Relaxed structures: ZnSe/ZnS0.125Se0.5Te0.375 on ZnSe(110)

Each layer is strained to the substrate's lattice, and an alloy is one quasirandom cell.

Bulk ZnS0.125Se0.5Te0.375, strained in its (110) plane (2 S, 8 Se, 6 Te and 16 Zn atoms), relaxed in r2SCAN+rVV10:
32
Lattice="7.9861 0 0 0 11.294 0 0 0 8.3253" pbc="T T T"
Zn 3.828 0.003 1.14
Zn 0.142 0.109 1.05
S 6.034 4.15 1.078
Se 1.971 4.174 1.07
Zn 4.072 5.426 1.055
Zn 7.932 5.534 1.13
S 1.952 9.925 1.077
Te 6.012 9.925 1.077
Zn 1.912 8.591 3.043
Se 0.027 1.443 3.107
Se 3.969 1.462 3.089
Zn 1.987 2.849 3.111
Zn 6.006 2.835 3.052
Se 0.068 6.972 3.097
Te 3.96 6.983 3.109
Zn 6.111 8.366 3.116
Zn 3.893 0.072 5.082
Zn 0.008 5.596 5.104
Zn 0.091 0.173 5.21
Se 6.023 4.142 5.177
Se 1.957 4.153 5.172
Zn 3.98 5.484 5.206
Se 1.959 9.905 5.174
Te 6.018 9.927 5.155
Se 0.025 1.447 7.312
Te 3.974 1.435 7.297
Zn 1.907 2.946 7.291
Te 0.029 6.985 7.299
Te 3.937 6.979 7.311
Zn 5.973 8.502 7.276
Zn 6.084 2.932 7.367
Zn 1.977 8.693 7.371

A superlattice of the two layers (4 S, 48 Se, 12 Te and 64 Zn atoms), relaxed in r2SCAN:
128
Lattice="7.9861 0 0 0 11.294 0 0 0 32.6227" pbc="T T T"
Zn 7.972 0.055 0.981
Se 5.984 4.201 1.002
Se 1.957 9.899 0.975
Se 1.963 4.199 1.06
Zn 3.967 5.582 1.11
Zn 7.971 5.609 1.109
Se 5.987 9.92 1.081
Zn 3.963 11.274 1.086
Se 7.958 1.399 3.024
Zn 1.968 2.79 3.048
Zn 5.966 2.812 3.019
Se 3.968 7.059 3.047
Zn 1.966 8.472 2.982
Zn 5.968 8.465 3.041
Se 3.971 1.402 3.065
Se 7.961 7.058 3.059
Se 1.973 4.23 5.027
Se 5.964 4.229 5.025
Zn 3.966 5.646 5.043
Se 1.972 9.866 5.013
Se 5.963 9.874 5.037
Zn 7.961 11.281 5.021
Zn 7.962 5.639 5.051
Zn 3.965 11.283 5.056
Se 3.97 1.409 7.042
Se 7.965 1.404 7.019
Zn 1.972 2.819 7.022
Zn 5.968 2.822 7.034
Se 3.97 7.054 7.036
Se 7.966 7.051 7.042
Zn 1.972 8.471 7.032
Zn 5.969 8.459 7.023
Se 1.982 4.224 9.019
Se 5.977 4.222 9.047
Zn 3.977 5.635 9.025
Zn 7.973 5.637 9.036
Se 1.98 9.874 9.045
Se 5.976 9.884 9.003
Zn 3.974 11.289 9.036
Zn 7.972 11.292 9.024
Se -0.001 1.395 11.031
Se 3.997 1.398 11.037
Zn 1.997 2.8 11.004
Se 0.003 7.054 11.028
Se 3.996 7.059 11.009
Zn 5.995 8.466 10.981
Zn 5.993 2.818 11.06
Zn 1.999 8.471 11.061
Se 2.009 4.224 12.982
Zn 0.02 5.632 13.014
Zn 3.995 5.635 12.987
Se 6.007 9.871 12.97
Zn 0.02 11.281 13.036
Zn 4.013 11.288 13.043
Se 6 4.224 13.071
Se 2.016 9.864 13.088
Zn 6.011 8.376 14.891
Se 0.034 1.425 15.016
Se 4.007 1.423 15.029
Zn 2.019 2.825 14.976
Se 0.044 7.021 15.025
Se 3.988 7.021 14.991
Zn 6.02 2.837 15.114
Zn 2.015 8.5 15.142
Zn 4.081 5.506 16.91
Zn 3.857 0.019 17.033
Zn 0.156 0.053 17.034
Se 2.004 4.204 16.982
S 6.028 4.192 17.035
Zn 7.948 5.566 16.991
Te 6.017 9.889 16.983
S 1.992 9.899 17.06
Se 0.042 1.462 19.042
Se 3.987 1.474 18.996
Zn 2.009 2.877 19.032
Zn 6.017 2.864 19
Se 0.082 6.971 19.004
Te 3.975 6.985 19.03
Zn 1.93 8.592 19.025
Zn 6.125 8.37 19.056
Zn 3.909 0.087 20.992
Zn 0.026 5.603 21.017
Zn 0.099 0.19 21.141
Se 1.974 4.157 21.108
Se 6.042 4.153 21.117
Zn 3.999 5.487 21.126
Se 1.972 9.927 21.119
Te 6.031 9.935 21.093
Te 3.985 1.436 23.22
Se 0.032 1.454 23.245
Zn 1.917 2.946 23.232
Te 0.041 6.994 23.217
Te 3.951 6.987 23.233
Zn 5.985 8.516 23.226
Zn 6.09 2.934 23.294
Zn 1.992 8.695 23.294
Zn 0.147 0.107 25.297
Se 1.98 4.181 25.334
S 6.04 4.164 25.314
Zn 4.077 5.439 25.306
S 1.964 9.933 25.312
Zn 3.844 0.007 25.394
Zn 7.943 5.542 25.374
Te 6.022 9.919 25.371
Se 0.032 1.457 27.348
Se 3.972 1.477 27.335
Zn 6.011 2.838 27.272
Se 0.071 6.974 27.347
Zn 1.915 8.587 27.26
Zn 1.99 2.87 27.39
Te 3.963 6.983 27.376
Zn 6.114 8.369 27.43
Zn 3.906 0.077 29.317
Se 1.957 9.935 29.343
Zn 0.081 0.185 29.444
Se 6.026 4.158 29.374
Zn 0.006 5.608 29.363
Se 1.96 4.163 29.468
Zn 3.99 5.495 29.49
Te 6.02 9.924 29.482
Te 3.976 1.421 31.544
Zn 6.072 2.922 31.51
Te 0.001 7.019 31.546
Zn 1.976 8.669 31.461
Se 0.008 1.436 31.561
Zn 1.905 2.936 31.59
Te 3.954 7.019 31.583
Zn 5.968 8.588 31.69
